Relaxed structures from a DFT study of the aqueous cleavage of the Si-O bond of SiF3-OAs(OH)2 (a cluster model of arsenic-doped oxide) by F⁻; 3 further explicit waters

They can include metastable forms and fragments. Learned potentials proposed many of the starting structures.

The reactants' complex (1 As, 4 F, 8 H, 6 O and 1 Si atoms, charge -1, singlet), relaxed in B3LYP-D4 in a continuum of water:
20
pbc="F F F"
O 1.466 -1.751 -1.575
As -0.315 -1.698 -1.667
O -0.633 -0.002 -2.099
O -0.628 -1.455 0.179
Si 0.076 -1.613 1.578
F -0.968 -1.474 2.77
F 1.225 -0.555 1.882
F 0.768 -3.035 1.779
F 0.513 1.786 -0.722
O -3.022 0.771 -0.63
O -1.145 1.651 1.281
O 2.689 0.447 -0.659
H 1.917 -0.917 -1.241
H -0.136 0.697 -1.55
H -0.469 1.751 0.554
H -2.48 1.095 0.124
H -1.297 2.55 1.609
H -2.341 0.446 -1.253
H 1.879 1.038 -0.63
H 2.901 0.269 0.27

The products' complex (1 As, 4 F, 8 H, 6 O and 1 Si atoms, charge -1, singlet), relaxed in B3LYP-D4 in a continuum of water:
20
pbc="F F F"
O -0.669 2.329 1.375
As 0.643 1.463 2.312
O 1.809 1.45 0.964
O -0.119 -0.19 2.053
Si 1.327 -1.273 -1.585
F 2.958 -0.887 -1.398
F 1.637 -1.839 -3.091
F 1.445 -2.339 -0.344
F -0.307 -1.759 -1.787
O -2.03 -1.305 0.352
O 0.904 0.305 -1.326
O -1.639 1.188 -0.951
H -1.338 1.674 -0.148
H 1.46 1.046 0.122
H -0.059 0.542 -1.309
H -1.474 -1.646 -0.375
H 0.211 -0.802 2.733
H -1.367 2.624 1.985
H -2.012 0.361 -0.576
H -1.379 -0.941 0.993

An intermediate (1 As, 4 F, 8 H, 6 O and 1 Si atoms, charge -1, singlet), relaxed in B3LYP-D4 in a continuum of water:
20
pbc="F F F"
O 1.281 -1.001 2.104
As -0.459 -0.611 2.366
O -0.384 1.189 2.435
O -0.892 -0.788 0.601
Si -2.212 -0.299 -0.25
F -3.091 0.164 1.123
F -2.282 1.248 -0.798
F -3.417 -1.34 -0.636
F -1.45 -0.732 -1.726
O 2.214 0.173 -0.221
O 0.514 2.301 0.103
O 1.145 -1.413 -2.136
H 1.653 -0.567 1.294
H -0.036 1.604 1.6
H 1.9 -0.426 -0.949
H 3.16 0.314 -0.377
H -0.24 2.184 -0.497
H 1.147 1.579 -0.128
H 0.193 -1.227 -1.982
H 1.254 -2.353 -1.927

An intermediate (1 As, 4 F, 8 H, 6 O and 1 Si atoms, charge -1, singlet), relaxed in B3LYP-D4 in a continuum of water:
20
pbc="F F F"
O -2.031 0.772 -0.373
As -1.58 0.065 1.246
O -2.183 -1.597 1.048
O 0.178 -0.369 0.749
Si 0.878 -1.499 -0.71
F 1.53 -2.402 -1.971
F 2.084 -1.977 0.379
F 1.786 -0.137 -1.127
F -0.405 -0.926 -1.688
O -0.412 3.071 -0.473
O -0.194 -2.758 -0.159
O 1.375 1.937 1.26
H -1.617 0.221 -1.076
H 0.235 -3.346 0.478
H 0.745 0.445 0.923
H -1.054 2.324 -0.476
H -0.914 3.833 -0.146
H -1.5 -2.155 0.551
H 0.803 2.461 0.644
H 2.278 2.04 0.923

An intermediate (1 As, 4 F, 8 H, 6 O and 1 Si atoms, charge -1, singlet), relaxed in B3LYP-D4 in a continuum of water:
20
pbc="F F F"
O 1.733 -2.547 0.261
As 2.118 -0.865 0.812
O 2.131 -0.072 -0.878
O 0.434 -0.382 1.133
Si -0.128 1.273 1.392
F -0.265 1.073 3.057
F 1.48 1.819 1.502
F -1.706 0.751 1.097
F -0.674 2.872 1.476
O -1.703 0.292 -2.069
O 0.063 1.558 -0.516
O -1.007 -1.9 -0.568
H 0.862 -2.587 -0.188
H 3.025 0.252 -1.082
H 0.88 1.074 -0.819
H -1.586 -0.576 -1.609
H -2.634 0.528 -1.933
H -0.676 1.167 -1.068
H -0.64 -1.312 0.142
H -1.708 -2.417 -0.144

A reactant or product on its own (1 As, 3 F, 2 H, 3 O and 1 Si atoms, singlet), relaxed in B3LYP-D4 in a continuum of water:
10
pbc="F F F"
O -0.667 -0.196 -1.754
As 0.953 0.48 -1.353
O 1.578 -1.188 -1.124
O 0.561 0.79 0.455
Si -0.602 0.32 1.424
F -2.008 0.992 1.106
F -0.264 0.712 2.927
F -0.859 -1.249 1.426
H -1.231 0.5 -2.134
H 2.539 -1.161 -0.973
